Relaxed structures from a DFT study of interstitial H at the Si core of the basal 30° Shockley partial in SiC (P63mc)

They can include metastable forms and reference structures, such as a clean host or a free molecule. Learned potentials proposed many of the starting structures, and made any amorphous part.

The defect in the dipole's cell (C448HSi448, net moment 0.9 μB), relaxed in r2SCAN:
897
Lattice="19.1785 -20.1684 -0.681 18.2296 20.1684 0.7312 0 0 12.3107" pbc="T T T"
C 20.709 -0.312 0.016
Si 11.867 0.265 0.046
Si 17.143 0.311 0.033
Si 20.816 -2.201 0.136
C 15.395 -0.33 0.088
C 17.271 -17.956 0.188
Si 20.835 -17.331 0.192
C 20.889 -15.441 0.248
C 20.897 -5.353 0.245
Si 19.104 -4.73 0.231
C 19.052 -2.834 0.161
C 24.434 -2.798 0.187
Si 15.49 -2.219 0.195
Si 26.211 -2.147 0.196
C 15.554 -15.433 0.286
Si 19.116 -14.81 0.26
C 19.144 -12.912 0.294
C 24.504 -12.926 0.316
Si 15.589 -12.288 0.329
Si 20.928 -12.291 0.294
C 15.593 -10.403 0.328
C 20.934 -10.397 0.304
Si 17.37 -9.772 0.304
Si 22.715 -9.764 0.325
C 17.362 -7.879 0.286
C 22.707 -7.86 0.318
Si 15.582 -7.261 0.3
Si 20.918 -7.245 0.285
C 15.562 -5.376 0.273
Si 13.781 -4.756 0.313
Si 24.473 -4.699 0.28
C 13.742 -2.863 0.276
Si 10.248 -2.318 0.336
C 13.809 -12.904 0.369
C 10.257 -10.392 0.429
C 26.289 -10.403 0.384
Si 12.037 -9.775 0.378
C 12.033 -7.893 0.358
Si 10.252 -7.285 0.418
Si 26.285 -7.215 0.392
C 10.249 -5.414 0.422
C 26.281 -5.3 0.359
Si 28.071 -9.77 0.45
C 28.067 -7.856 0.476
Si 8.478 -4.784 0.495
Si 29.895 -4.702 0.541
C 8.485 -2.907 0.534
C 31.672 -5.35 0.594
C 29.934 -2.796 0.6
Si 4.997 -2.22 0.648
Si 8.665 0.249 0.59
C 3.219 -2.845 0.662
Si 31.753 -2.193 0.685
C 5.073 -0.327 0.745
C 31.861 -0.297 0.832
Si 3.324 0.315 0.773
Si 35.422 0.325 0.832
Si 30.135 0.361 0.912
C 3.426 2.203 0.869
Si 7.049 2.787 0.935
C 8.848 2.115 0.987
C 30.201 2.242 1.024
Si 33.744 2.848 0.959
C 7.091 4.686 0.995
Si 5.303 5.337 0.963
Si 7.112 7.859 1.041
Si 28.488 2.957 1.146
Si 10.697 5.296 1.121
Si 32.023 5.375 1.071
C 10.691 7.212 1.124
H 27.56 0.507 1.175
C 28.483 4.808 1.166
Si 26.708 5.418 1.245
C 26.709 7.293 1.236
Si 12.472 7.852 1.206
Si 28.489 7.904 1.176
C 12.465 9.753 1.215
Si 24.926 10.4 1.229
C 24.928 12.28 1.224
Si 12.472 12.922 1.246
C 25.005 2.258 1.319
C 12.498 4.683 1.258
C 23.182 4.753 1.326
Si 16.076 5.349 1.328
Si 21.402 5.374 1.345
C 16.053 7.245 1.284
C 21.384 7.264 1.311
Si 17.827 7.876 1.305
Si 23.153 7.897 1.287
C 17.818 9.765 1.292
C 23.149 9.776 1.267
Si 14.249 10.389 1.261
Si 19.596 10.4 1.292
C 14.253 12.291 1.28
C 19.603 12.292 1.299
Si 17.827 12.915 1.307
Si 23.158 12.909 1.269
C 17.852 14.804 1.337
C 23.173 14.791 1.299
Si 16.081 15.438 1.335
Si 21.409 15.432 1.335
Si 25.083 0.37 1.436
C 14.34 2.189 1.422
C 19.705 2.216 1.43
Si 12.523 2.785 1.353
Si 17.915 2.837 1.428
Si 23.219 2.868 1.375
C 17.865 4.726 1.36
C 16.131 17.333 1.395
Si 17.923 17.966 1.413
C 23.361 -0.296 1.532
Si 19.804 0.321 1.538
C 18.002 19.859 1.49
C 18.059 -0.322 1.577
Si 14.451 0.298 1.601
C 19.932 -17.958 1.716
Si 18.169 -17.327 1.735
C 16.394 -2.846 1.734
C 21.733 -2.821 1.698
Si 18.149 -2.21 1.688
Si 23.503 -2.185 1.693
C 12.662 -0.352 1.694
C 18.218 -15.438 1.793
Si 16.45 -14.805 1.825
Si 21.794 -14.816 1.797
C 21.821 -12.915 1.831
Si 18.255 -12.29 1.838
C 18.261 -10.401 1.842
Si 20.04 -9.768 1.84
C 14.694 -7.881 1.849
C 20.031 -7.871 1.826
Si 18.247 -7.253 1.818
C 18.225 -5.364 1.782
C 23.582 -5.334 1.82
Si 16.44 -4.74 1.794
Si 21.781 -4.719 1.777
C 27.201 -2.718 1.82
Si 12.827 -2.234 1.808
C 16.474 -12.912 1.859
Si 12.927 -12.276 1.917
Si 23.608 -12.295 1.852
C 12.928 -10.398 1.909
C 23.611 -10.395 1.87
Si 14.704 -9.772 1.869
Si 25.394 -9.762 1.914
C 25.388 -7.848 1.92
Si 12.913 -7.266 1.885
Si 23.597 -7.233 1.862
C 12.894 -5.38 1.868
Si 11.113 -4.758 1.944
Si 27.19 -4.66 1.904
Si 9.365 -9.774 1.977
C 9.361 -7.899 1.963
Si 7.589 -7.276 2.022
Si 28.966 -7.227 2.032
C 7.597 -5.401 2.045
C 28.975 -5.317 2.049
C 11.066 -2.832 1.95
Si 5.837 -4.749 2.104
Si 7.664 -2.258 2.115
Si 29.047 -2.165 2.145
Si 32.582 -4.724 2.156
C 5.875 -2.856 2.161
C 32.63 -2.825 2.222
Si 2.347 -2.207 2.212
C 7.826 -0.367 2.193
Si 34.433 -2.2 2.261
C 2.419 -0.313 2.289
Si 0.667 0.322 2.311
Si 6.024 0.289 2.274
C 34.517 -0.306 2.358
Si 32.764 0.335 2.396
C 6.126 2.175 2.441
Si 4.343 2.82 2.426
C 29.262 -0.285 2.465
C 32.845 2.22 2.492
C 4.396 4.714 2.486
Si 9.78 2.727 2.617
Si 31.1 2.868 2.568
C 9.792 4.646 2.624
C 31.126 4.752 2.615
Si 8 5.309 2.558
C 8.009 7.222 2.586
Si 27.649 0.547 2.672
C 27.613 2.366 2.728
Si 29.374 5.415 2.695
C 29.377 7.292 2.705
Si 9.793 7.848 2.653
C 9.788 9.755 2.679
Si 11.57 10.391 2.745
Si 25.839 2.925 2.839
C 25.826 4.79 2.805
Si 13.394 5.328 2.799
Si 24.051 5.399 2.85
C 13.376 7.23 2.76
C 24.043 7.281 2.824
Si 15.154 7.865 2.811
Si 20.493 7.885 2.848
Si 25.818 7.904 2.78
C 15.144 9.758 2.806
C 20.486 9.77 2.83
C 25.815 9.776 2.76
Si 16.925 10.394 2.828
Si 22.262 10.403 2.81
C 11.569 12.3 2.77
C 16.931 12.291 2.841
C 22.267 12.29 2.811
Si 15.153 12.915 2.829
Si 20.495 12.916 2.838
C 11.607 2.135 2.895
C 22.357 2.23 2.933
C 15.191 4.713 2.868
C 20.527 4.736 2.896
Si 18.744 5.361 2.891
C 18.721 7.255 2.851
C 15.177 14.807 2.859
C 20.516 14.801 2.868
Si 18.749 15.437 2.885
C 18.794 17.33 2.941
C 26.045 -0.256 3.032
C 17.037 2.205 2.976
Si 15.237 2.824 2.95
Si 20.574 2.849 2.955
C 15.403 -0.335 3.132
C 20.702 -0.311 3.094
Si 17.148 0.31 3.09
Si 22.445 0.337 3.05
C 19.051 -2.834 3.241
Si 20.813 -2.2 3.216
C 17.27 -17.956 3.264
Si 20.837 -17.332 3.267
C 20.89 -15.441 3.325
Si 19.116 -14.81 3.337
C 15.563 -5.376 3.347
C 20.896 -5.353 3.323
Si 19.103 -4.73 3.31
C 13.742 -2.867 3.333
C 24.446 -2.789 3.267
Si 15.491 -2.223 3.259
Si 26.232 -2.142 3.297
Si 11.79 0.255 3.295
C 15.555 -15.432 3.363
C 13.809 -12.903 3.446
C 19.144 -12.912 3.372
C 24.501 -12.923 3.393
Si 15.589 -12.288 3.405
Si 20.928 -12.291 3.371
C 15.594 -10.403 3.402
C 20.933 -10.397 3.382
Si 17.371 -9.772 3.381
Si 22.714 -9.765 3.402
C 12.033 -7.893 3.435
C 17.362 -7.879 3.362
C 22.706 -7.862 3.396
Si 15.583 -7.261 3.377
Si 20.918 -7.246 3.363
C 26.282 -5.3 3.435
Si 13.782 -4.758 3.385
Si 24.477 -4.695 3.358
C 10.257 -10.39 3.507
C 26.289 -10.403 3.462
Si 12.038 -9.774 3.454
Si 28.071 -9.77 3.528
Si 10.252 -7.287 3.486
Si 26.285 -7.215 3.469
C 10.247 -5.416 3.492
C 28.067 -7.856 3.553
Si 8.475 -4.79 3.584
Si 29.895 -4.704 3.624
C 8.473 -2.917 3.645
Si 10.228 -2.316 3.597
C 31.672 -5.351 3.672
C 3.219 -2.844 3.734
C 29.935 -2.804 3.69
Si 4.998 -2.22 3.717
Si 31.753 -2.19 3.77
C 5.082 -0.326 3.788
Si 3.328 0.314 3.83
Si 8.592 0.263 3.839
C 31.869 -0.296 3.93
Si 35.424 0.325 3.91
C 3.428 2.203 3.944
Si 30.134 0.359 4.017
Si 7.035 2.803 4.02
Si 33.744 2.849 4.036
Si 5.3 5.342 4.042
C 8.812 2.138 4.083
C 30.208 2.245 4.111
C 7.083 4.696 4.074
Si 32.024 5.376 4.149
Si 7.112 7.859 4.119
C 10.217 -0.507 4.159
Si 28.488 2.949 4.248
C 28.487 4.81 4.249
Si 10.699 5.296 4.196
C 10.691 7.212 4.2
C 12.503 4.688 4.329
Si 26.712 5.419 4.326
C 26.71 7.295 4.313
Si 12.473 7.851 4.283
Si 28.489 7.907 4.253
C 12.465 9.753 4.293
C 23.149 9.776 4.344
Si 14.249 10.389 4.338
Si 24.926 10.401 4.306
C 24.929 12.281 4.3
Si 12.473 12.921 4.324
Si 23.158 12.91 4.345
C 24.99 2.26 4.399
Si 12.536 2.795 4.424
C 17.863 4.724 4.438
C 23.179 4.755 4.404
Si 16.074 5.348 4.406
Si 21.401 5.375 4.423
C 16.052 7.244 4.362
C 21.383 7.265 4.389
Si 17.827 7.876 4.383
Si 23.153 7.898 4.364
C 17.818 9.765 4.37
Si 19.596 10.399 4.37
C 14.253 12.29 4.358
C 19.603 12.292 4.377
Si 17.827 12.915 4.385
C 17.852 14.804 4.415
C 23.173 14.792 4.372
Si 16.082 15.438 4.413
Si 21.409 15.432 4.41
Si 25.085 0.372 4.528
C 14.357 2.191 4.494
C 19.703 2.215 4.509
Si 17.913 2.835 4.506
Si 23.216 2.87 4.453
C 16.132 17.333 4.472
Si 17.923 17.966 4.49
C 23.352 -0.292 4.596
Si 19.795 0.32 4.617
C 18.002 19.859 4.569
C 18.042 -0.321 4.657
Si 14.535 0.297 4.663
C 19.935 -17.959 4.793
Si 18.17 -17.328 4.813
C 16.383 -2.843 4.812
C 21.732 -2.821 4.773
Si 18.142 -2.21 4.766
Si 23.5 -2.179 4.768
C 12.847 -0.367 4.751
C 18.218 -15.438 4.87
Si 16.45 -14.806 4.903
Si 21.791 -14.812 4.875
C 16.474 -12.911 4.937
C 21.82 -12.913 4.909
Si 18.255 -12.29 4.916
Si 23.607 -12.295 4.931
C 18.261 -10.4 4.919
C 23.611 -10.395 4.948
Si 14.709 -9.777 4.947
Si 20.039 -9.769 4.918
C 14.706 -7.893 4.926
C 20.03 -7.871 4.904
Si 18.246 -7.253 4.896
Si 23.597 -7.233 4.938
C 12.927 -5.419 4.945
C 18.222 -5.364 4.86
C 23.582 -5.335 4.896
Si 16.435 -4.738 4.872
Si 21.782 -4.719 4.854
C 27.196 -2.735 4.903
Si 12.872 -2.261 4.882
Si 12.929 -12.272 4.995
C 12.93 -10.395 4.986
Si 25.394 -9.762 4.992
C 9.364 -7.891 5.041
C 25.389 -7.847 4.997
Si 12.93 -7.286 4.962
Si 11.153 -4.838 5.018
Si 27.189 -4.665 4.984
C 11.167 -3.009 5.02
Si 9.366 -9.77 5.055
Si 7.588 -7.277 5.101
Si 28.966 -7.229 5.11
C 7.589 -5.405 5.125
C 28.973 -5.323 5.128
Si 5.827 -4.755 5.182
Si 32.585 -4.725 5.234
C 5.842 -2.87 5.24
Si 7.601 -2.25 5.197
Si 29.024 -2.153 5.22
C 32.637 -2.829 5.299
Si 2.354 -2.207 5.29
Si 34.436 -2.2 5.338
C 7.614 -0.358 5.293
C 2.437 -0.313 5.365
C 34.53 -0.306 5.436
Si 0.675 0.321 5.388
Si 5.927 0.305 5.365
C 29.158 -0.262 5.506
Si 32.783 0.335 5.47
C 6.101 2.189 5.521
Si 4.333 2.832 5.506
C 32.852 2.222 5.571
Si 31.106 2.87 5.642
C 4.39 4.721 5.564
Si 8.002 5.309 5.635
Si 9.798 2.74 5.684
C 9.798 4.653 5.701
C 31.129 4.755 5.693
C 8.009 7.222 5.663
Si 9.793 7.847 5.731
C 27.589 2.376 5.783
Si 29.378 5.426 5.769
C 13.374 7.228 5.839
C 29.38 7.299 5.782
C 9.788 9.755 5.756
C 25.816 9.779 5.838
Si 11.57 10.39 5.822
C 11.57 12.299 5.848
C 10.243 -0.516 5.898
Si 25.834 2.934 5.907
C 15.189 4.712 5.948
C 25.82 4.799 5.882
Si 13.392 5.325 5.88
Si 24.049 5.403 5.927
C 18.721 7.255 5.928
C 24.042 7.285 5.902
Si 15.153 7.864 5.888
Si 20.493 7.885 5.925
Si 25.818 7.906 5.858
C 15.144 9.758 5.883
C 20.486 9.77 5.908
Si 16.925 10.394 5.906
Si 22.262 10.404 5.888
C 16.932 12.29 5.918
C 22.268 12.292 5.888
Si 15.153 12.914 5.906
Si 20.495 12.916 5.916
C 15.179 14.806 5.937
C 20.518 14.802 5.946
C 11.638 2.154 5.954
C 22.356 2.23 6.012
Si 15.234 2.822 6.031
Si 20.574 2.848 6.033
C 20.526 4.736 5.973
Si 18.744 5.361 5.969
Si 18.75 15.437 5.963
C 18.797 17.331 6.019
C 25.946 -0.285 6.058
Si 22.448 0.336 6.122
Si 27.587 0.557 6.144
C 17.034 2.206 6.058
C 15.395 -0.331 6.243
C 20.704 -0.312 6.17
Si 11.867 0.265 6.201
Si 17.143 0.311 6.188
C 17.272 -17.956 6.343
Si 20.835 -17.331 6.347
C 19.051 -2.834 6.316
C 24.43 -2.801 6.344
Si 15.49 -2.219 6.35
Si 20.814 -2.201 6.292
C 15.555 -15.433 6.441
C 20.889 -15.441 6.403
Si 19.116 -14.81 6.415
C 19.144 -12.912 6.45
Si 20.928 -12.291 6.449
C 17.362 -7.878 6.441
Si 20.918 -7.245 6.441
C 15.562 -5.375 6.428
C 20.896 -5.353 6.4
Si 19.104 -4.73 6.387
Si 24.472 -4.699 6.436
C 13.742 -2.863 6.432
Si 26.206 -2.142 6.358
C 13.809 -12.901 6.524
C 24.503 -12.926 6.471
Si 15.589 -12.288 6.484
C 15.594 -10.402 6.483
C 20.933 -10.397 6.46
C 26.289 -10.403 6.54
Si 12.038 -9.773 6.534
Si 17.371 -9.772 6.46
Si 22.714 -9.764 6.48
C 12.033 -7.892 6.513
C 22.706 -7.861 6.474
Si 15.582 -7.261 6.456
Si 26.285 -7.215 6.548
C 26.28 -5.301 6.515
Si 13.781 -4.756 6.468
Si 10.248 -2.318 6.492
C 10.258 -10.39 6.585
Si 28.071 -9.771 6.605
C 28.067 -7.856 6.631
Si 10.253 -7.285 6.574
C 10.248 -5.414 6.577
C 31.673 -5.352 6.749
Si 8.478 -4.784 6.651
Si 29.897 -4.702 6.695
C 8.485 -2.907 6.689
Si 8.665 0.249 6.745
C 3.218 -2.845 6.818
C 29.94 -2.802 6.754
Si 4.997 -2.22 6.803
Si 31.757 -2.192 6.84
C 5.073 -0.327 6.9
Si 3.324 0.315 6.928
C 31.88 -0.297 6.986
Si 35.425 0.325 6.988
C 3.426 2.203 7.025
Si 30.149 0.352 7.06
C 8.848 2.115 7.142
Si 7.049 2.787 7.09
Si 33.746 2.848 7.114
Si 5.303 5.337 7.119
C 30.203 2.246 7.179
C 7.091 4.686 7.15
Si 32.024 5.377 7.227
Si 7.112 7.859 7.197
Si 28.485 2.979 7.299
C 28.491 4.831 7.321
Si 10.697 5.296 7.277
C 10.691 7.211 7.279
Si 28.49 7.907 7.331
C 12.498 4.683 7.413
Si 26.711 5.423 7.399
C 16.052 7.245 7.439
C 26.709 7.299 7.391
Si 12.472 7.852 7.361
Si 23.153 7.898 7.442
C 12.465 9.753 7.37
C 17.818 9.765 7.447
C 23.149 9.776 7.422
Si 14.249 10.389 7.416
Si 19.596 10.4 7.448
Si 24.926 10.4 7.385
C 14.253 12.29 7.435
C 24.928 12.28 7.379
Si 12.473 12.921 7.401
Si 23.158 12.909 7.425
C 24.995 2.253 7.475
Si 12.523 2.785 7.508
Si 23.218 2.868 7.531
C 17.864 4.726 7.515
C 23.18 4.753 7.481
Si 16.076 5.349 7.483
Si 21.402 5.374 7.501
C 21.384 7.265 7.467
Si 17.827 7.876 7.46
C 19.603 12.292 7.454
Si 17.828 12.915 7.462
C 17.852 14.804 7.492
C 23.173 14.791 7.455
Si 16.082 15.438 7.491
Si 21.409 15.432 7.49
Si 25.069 0.357 7.599
C 14.34 2.189 7.578
C 19.703 2.216 7.586
Si 17.915 2.837 7.584
C 16.132 17.333 7.551
Si 17.923 17.966 7.568
C 18.004 19.859 7.646
C 18.057 -0.322 7.732
C 23.341 -0.297 7.688
Si 19.801 0.321 7.693
Si 18.148 -2.211 7.843
Si 23.497 -2.183 7.848
C 12.663 -0.352 7.849
Si 14.451 0.298 7.756
C 19.932 -17.958 7.872
Si 18.169 -17.327 7.891
C 18.218 -15.438 7.949
C 18.225 -5.365 7.938
Si 16.44 -4.74 7.95
Si 21.78 -4.72 7.933
C 16.393 -2.847 7.889
C 21.729 -2.823 7.853
Si 16.45 -14.805 7.981
Si 21.794 -14.816 7.952
C 16.474 -12.912 8.015
C 21.821 -12.915 7.986
Si 18.255 -12.29 7.993
Si 23.608 -12.295 8.008
C 18.261 -10.401 7.997
C 23.611 -10.396 8.025
Si 14.704 -9.771 8.025
Si 20.04 -9.769 7.995
C 14.695 -7.88 8.004
C 20.031 -7.871 7.981
Si 12.913 -7.266 8.04
Si 18.247 -7.254 7.973
Si 23.597 -7.233 8.017
C 12.894 -5.38 8.023
C 23.581 -5.335 7.976
C 27.206 -2.721 7.972
Si 12.827 -2.234 7.963
Si 12.929 -12.274 8.073
C 12.929 -10.397 8.064
Si 9.365 -9.774 8.133
Si 25.394 -9.762 8.069
C 9.362 -7.899 8.118
C 25.388 -7.848 8.075
Si 11.113 -4.758 8.099
Si 27.191 -4.659 8.059
C 11.066 -2.832 8.106
Si 7.589 -7.276 8.178
Si 28.966 -7.227 8.187
C 7.597 -5.401 8.2
C 28.975 -5.319 8.203
Si 5.837 -4.749 8.259
Si 32.583 -4.724 8.311
C 5.875 -2.856 8.316
Si 7.664 -2.258 8.271
Si 29.053 -2.162 8.292
C 7.826 -0.367 8.348
C 32.633 -2.826 8.377
Si 2.347 -2.207 8.368
Si 34.434 -2.2 8.417
C 2.419 -0.313 8.445
Si 6.024 0.289 8.429
C 34.523 -0.306 8.515
Si 0.667 0.322 8.467
Si 32.771 0.334 8.549
Si 27.638 0.554 8.504
C 29.275 -0.292 8.601
C 6.126 2.175 8.597
C 32.848 2.221 8.647
Si 4.343 2.82 8.582
C 4.396 4.714 8.642
Si 31.102 2.868 8.717
Si 8 5.308 8.714
C 8.009 7.222 8.741
Si 9.78 2.727 8.772
C 9.792 4.646 8.78
C 31.128 4.753 8.771
Si 29.377 5.424 8.849
Si 9.793 7.848 8.808
C 9.788 9.755 8.834
C 27.619 2.372 8.86
C 13.376 7.23 8.916
C 29.379 7.298 8.863
Si 25.818 7.905 8.935
C 25.815 9.777 8.916
Si 11.57 10.39 8.9
C 11.57 12.299 8.925
Si 25.849 2.923 8.981
C 15.191 4.713 9.023
C 25.826 4.792 8.957
Si 13.394 5.328 8.954
Si 18.743 5.361 9.047
Si 24.052 5.399 9.003
C 18.721 7.255 9.006
C 24.043 7.282 8.979
Si 15.154 7.865 8.966
Si 20.493 7.885 9.003
C 15.144 9.758 8.961
C 20.486 9.77 8.986
Si 16.925 10.394 8.984
Si 22.262 10.403 8.966
C 16.932 12.29 8.996
C 22.267 12.29 8.966
Si 15.153 12.914 8.984
Si 20.495 12.916 8.994
C 15.178 14.807 9.014
C 20.516 14.801 9.023
Si 18.749 15.436 9.041
C 11.607 2.135 9.05
C 17.037 2.205 9.132
C 22.352 2.23 9.088
Si 15.237 2.824 9.106
Si 20.572 2.849 9.11
C 20.525 4.736 9.051
C 18.794 17.33 9.097
C 26.055 -0.246 9.158
Si 17.148 0.31 9.246
Si 22.435 0.336 9.202
C 15.403 -0.335 9.288
C 20.695 -0.312 9.251
C 17.271 -17.956 9.421
Si 20.837 -17.332 9.423
C 19.049 -2.834 9.397
C 24.447 -2.787 9.419
Si 15.49 -2.223 9.415
Si 20.811 -2.201 9.371
Si 26.234 -2.124 9.436
C 15.555 -15.433 9.519
C 20.89 -15.441 9.481
Si 19.116 -14.81 9.493
C 19.144 -12.912 9.527
C 24.501 -12.923 9.549
Si 20.928 -12.291 9.527
C 20.933 -10.397 9.537
Si 17.371 -9.772 9.537
C 17.362 -7.879 9.518
Si 15.583 -7.262 9.533
Si 20.918 -7.246 9.519
C 15.563 -5.376 9.503
C 20.895 -5.354 9.479
Si 13.782 -4.758 9.541
Si 19.103 -4.73 9.466
Si 24.478 -4.693 9.512
C 13.742 -2.867 9.489
Si 11.791 0.255 9.45
C 13.809 -12.903 9.602
Si 15.589 -12.288 9.561
C 15.594 -10.403 9.558
C 26.289 -10.403 9.618
Si 12.038 -9.774 9.61
Si 22.714 -9.765 9.558
C 12.033 -7.893 9.59
C 22.706 -7.862 9.552
Si 10.252 -7.286 9.642
Si 26.285 -7.215 9.623
C 10.247 -5.416 9.648
C 26.282 -5.301 9.589
C 10.257 -10.39 9.664
Si 28.071 -9.77 9.683
C 28.067 -7.856 9.708
Si 8.475 -4.79 9.739
C 31.673 -5.352 9.827
Si 29.896 -4.706 9.775
C 8.473 -2.917 9.8
C 29.938 -2.808 9.839
Si 10.228 -2.316 9.752
C 3.219 -2.844 9.889
Si 4.998 -2.22 9.872
Si 31.754 -2.19 9.923
C 5.082 -0.326 9.944
Si 3.328 0.314 9.986
Si 8.592 0.263 9.994
C 31.869 -0.296 10.08
Si 35.424 0.325 10.067
Si 30.131 0.358 10.134
C 3.428 2.203 10.1
C 8.812 2.138 10.238
Si 7.035 2.803 10.175
Si 33.744 2.849 10.191
C 7.083 4.696 10.229
Si 5.3 5.342 10.197
C 10.218 -0.507 10.314
C 30.209 2.242 10.26
Si 32.024 5.375 10.304
Si 7.112 7.859 10.274
Si 28.492 2.949 10.366
C 28.488 4.81 10.4
Si 10.699 5.296 10.351
C 10.691 7.212 10.356
Si 12.473 7.851 10.438
Si 28.489 7.907 10.41
C 12.465 9.753 10.448
C 24.991 2.262 10.545
C 12.503 4.688 10.484
Si 26.713 5.419 10.475
C 16.052 7.244 10.517
C 21.384 7.265 10.544
C 26.71 7.295 10.468
Si 17.827 7.876 10.538
Si 23.153 7.898 10.519
C 17.818 9.765 10.525
C 23.15 9.776 10.5
Si 14.249 10.389 10.494
Si 19.596 10.399 10.526
Si 24.926 10.401 10.462
C 14.253 12.29 10.513
C 19.603 12.292 10.532
C 24.929 12.281 10.456
Si 12.473 12.92 10.479
Si 17.827 12.915 10.54
Si 23.158 12.91 10.5
C 23.173 14.792 10.528
Si 25.077 0.371 10.642
C 14.357 2.191 10.65
Si 12.536 2.795 10.58
Si 23.216 2.871 10.604
C 17.863 4.724 10.594
C 23.18 4.755 10.557
Si 16.074 5.348 10.562
Si 21.401 5.375 10.577
C 17.852 14.804 10.57
Si 16.082 15.438 10.569
Si 21.409 15.432 10.565
C 16.132 17.333 10.629
Si 17.923 17.966 10.646
C 23.349 -0.293 10.744
C 19.703 2.215 10.665
Si 17.913 2.835 10.662
C 18.002 19.859 10.726
C 18.041 -0.32 10.814
Si 14.536 0.297 10.819
Si 19.795 0.32 10.773
C 19.934 -17.959 10.949
C 21.732 -2.822 10.928
Si 18.142 -2.21 10.922
Si 23.501 -2.179 10.919
C 12.847 -0.367 10.906
Si 18.169 -17.328 10.969
C 18.218 -15.438 11.026
Si 21.791 -14.812 11.031
C 18.222 -5.364 11.016
Si 16.435 -4.738 11.028
Si 21.782 -4.719 11.009
C 16.383 -2.843 10.968
Si 12.873 -2.261 11.037
Si 16.45 -14.806 11.058
C 16.474 -12.911 11.092
C 21.82 -12.913 11.064
Si 18.255 -12.29 11.071
Si 23.607 -12.295 11.086
C 12.928 -10.397 11.142
C 18.26 -10.401 11.075
C 23.611 -10.395 11.104
Si 14.708 -9.778 11.102
Si 20.039 -9.769 11.073
Si 25.394 -9.762 11.147
C 14.705 -7.894 11.081
C 20.03 -7.871 11.059
Si 12.93 -7.286 11.118
Si 18.246 -7.253 11.051
Si 23.598 -7.232 11.093
C 12.927 -5.419 11.101
C 23.583 -5.334 11.051
Si 27.189 -4.666 11.136
C 27.198 -2.735 11.051
Si 12.928 -12.275 11.151
Si 9.366 -9.771 11.211
C 9.364 -7.891 11.197
C 25.389 -7.847 11.153
Si 11.153 -4.838 11.174
C 11.167 -3.009 11.175
Si 7.588 -7.277 11.257
Si 28.966 -7.229 11.265
C 7.589 -5.406 11.28
C 28.974 -5.322 11.282
Si 5.827 -4.755 11.337
Si 32.584 -4.725 11.389
C 5.842 -2.87 11.396
Si 7.601 -2.25 11.353
Si 2.354 -2.207 11.445
Si 29.025 -2.17 11.363
C 7.614 -0.358 11.448
C 32.635 -2.828 11.455
Si 34.435 -2.2 11.494
C 2.437 -0.313 11.521
Si 0.675 0.321 11.544
Si 5.927 0.305 11.52
C 29.166 -0.274 11.637
C 34.524 -0.306 11.593
Si 32.775 0.335 11.623
C 6.101 2.189 11.677
C 32.849 2.22 11.726
Si 4.333 2.832 11.661
C 4.39 4.721 11.72
Si 9.798 2.74 11.84
Si 31.105 2.867 11.792
C 31.128 4.751 11.849
Si 8.002 5.309 11.79
C 8.01 7.222 11.819
C 27.593 2.366 11.917
C 9.797 4.653 11.857
Si 29.375 5.418 11.923
C 29.378 7.293 11.939
Si 9.793 7.847 11.886
C 9.788 9.755 11.912
Si 27.577 0.547 11.977
C 25.822 4.796 12.034
Si 13.392 5.325 12.035
C 13.374 7.228 11.994
Si 15.153 7.864 12.044
Si 25.818 7.905 12.013
C 15.144 9.758 12.039
C 25.816 9.778 11.993
Si 11.57 10.391 11.978
Si 22.262 10.404 12.043
C 11.57 12.299 12.003
C 22.268 12.292 12.044
C 10.243 -0.516 12.054
C 11.638 2.154 12.11
Si 25.829 2.934 12.053
C 15.189 4.712 12.104
C 20.528 4.735 12.129
Si 18.744 5.361 12.124
Si 24.049 5.401 12.08
C 18.721 7.255 12.084
C 24.043 7.283 12.057
Si 20.493 7.885 12.081
C 20.486 9.77 12.063
Si 16.925 10.394 12.061
C 16.931 12.29 12.074
Si 15.153 12.914 12.061
Si 20.495 12.916 12.071
C 15.178 14.806 12.092
C 20.517 14.802 12.101
Si 18.75 15.437 12.118
C 25.951 -0.282 12.185
C 17.035 2.206 12.214
C 22.36 2.23 12.166
Si 15.234 2.823 12.186
Si 20.575 2.848 12.188
C 18.797 17.331 12.175
Si 22.455 0.337 12.275
